Relaxed structures: PbHf0.75Sn0.25O3/La0.5Y0.5ScO3 on LaScO3(001)

Each layer is strained to the substrate's lattice, and an alloy is one ordered cell. In a superlattice, the layers' middles were held while the interfaces relaxed.

A superlattice of the two layers (Hf10La5O72Pb13Sc11Sn3Y6), relaxed in r2SCAN:
120
Lattice="5.733 0 0 0 5.733 0 -0.0014 0.0025 48.7162" pbc="T T T"
O 4.103 1.293 0.474
O 4.537 4.047 0.511
O 0.545 0.302 2.001
Y 5.669 2.536 1.967
O 2.191 3.03 1.985
La 2.898 5.501 1.998
O 4.634 3.962 3.463
O 4.033 1.157 3.558
Sc 2.893 2.878 3.98
Sc 0.001 5.722 3.969
O 1.739 4.596 4.372
O 1.128 1.766 4.456
La 2.827 0.274 5.949
O 3.596 2.691 5.949
Y 0.077 3.153 5.942
O 5.159 5.386 5.947
O 1.114 1.764 7.42
O 1.716 4.587 7.504
Sc 0 0 7.923
Sc 2.866 2.866 7.923
O 4.017 1.146 8.343
O 4.619 3.969 8.426
O 0.576 0.341 9.904
Y 5.662 2.575 9.904
O 2.144 3.044 9.904
La 2.909 5.462 9.904
O 4.619 3.969 11.382
O 4.017 1.146 11.465
Sc 2.866 2.866 11.885
Sc 0 5.733 11.885
O 1.716 4.587 12.304
O 1.114 1.764 12.388
La 2.824 0.271 13.866
O 3.589 2.689 13.866
Y 0.071 3.158 13.866
O 5.157 5.392 13.866
O 1.114 1.759 15.334
O 1.71 4.584 15.433
Sc 5.728 0.009 15.854
Sc 2.86 2.86 15.856
O 3.993 1.127 16.251
O 4.607 3.972 16.394
O 0.571 0.349 17.836
O 2.145 3.045 17.842
La 2.903 5.454 17.832
Y 5.651 2.594 17.896
O 4.032 1.207 19.337
O 4.586 4.002 19.397
Sc 5.717 0.048 19.813
Sc 2.827 2.834 19.832
O 1.632 4.541 20.211
O 1.011 1.841 20.255
Y 0.04 3.229 21.719
Pb 2.802 0.122 21.751
O 5.261 5.467 21.848
O 3.53 2.85 21.859
O 1.084 1.765 23.383
O 1.533 4.451 23.443
Hf 5.699 0.085 23.833
Hf 2.867 2.89 23.818
O 4.007 1.195 24.17
O 4.489 4.103 24.152
O 2.504 2.867 25.914
Pb 5.692 2.972 25.918
O 0.335 5.689 25.906
Pb 2.927 0.002 25.985
O 4.12 1.277 27.742
O 4.442 4.148 27.729
Hf 0.019 0.029 27.99
Sn 2.854 2.878 27.985
O 1.295 1.586 28.264
O 1.581 4.442 28.263
Pb 2.87 0.097 30.064
O 3.206 2.822 30.062
Pb 0 2.979 30.07
O 5.405 5.682 30.066
O 1.175 1.691 31.927
O 1.689 4.555 31.918
Hf 2.866 2.867 32.145
Hf -0.001 5.734 32.145
O 4.043 1.18 32.373
O 4.557 4.044 32.364
O 0.319 0.029 34.216
Pb 5.73 2.796 34.225
O 2.534 2.91 34.221
Pb 2.865 5.657 34.23
O 4.111 1.263 36.046
O 4.469 4.119 36.047
Hf -0.001 0.001 36.288
Sn 2.866 2.868 36.288
O 1.263 1.617 36.53
O 1.62 4.473 36.53
Pb 2.866 0.079 38.346
O 3.198 2.826 38.355
Pb 0.001 2.94 38.351
O 5.412 5.707 38.36
O 1.161 1.704 40.21
O 1.692 4.568 40.205
Hf 2.862 2.869 40.429
Hf 5.727 5.728 40.431
O 4.546 4.054 40.645
O 4.042 1.188 40.654
O 0.319 0.091 42.497
Pb 5.729 2.717 42.501
O 2.517 2.922 42.494
Pb 2.855 5.635 42.507
O 4.166 1.335 44.286
O 4.39 4.191 44.312
Sn 2.861 2.859 44.555
Hf 5.703 5.702 44.576
O 1.282 1.603 44.802
O 1.597 4.466 44.788
O 5.427 0.159 46.636
Pb 0.024 2.65 46.62
O 3.138 2.955 46.641
Pb 2.812 5.617 46.579
O 1.106 1.797 48.521
O 1.811 4.678 48.509
Hf 2.837 2.852 48.696
Sc 0.022 5.686 48.708
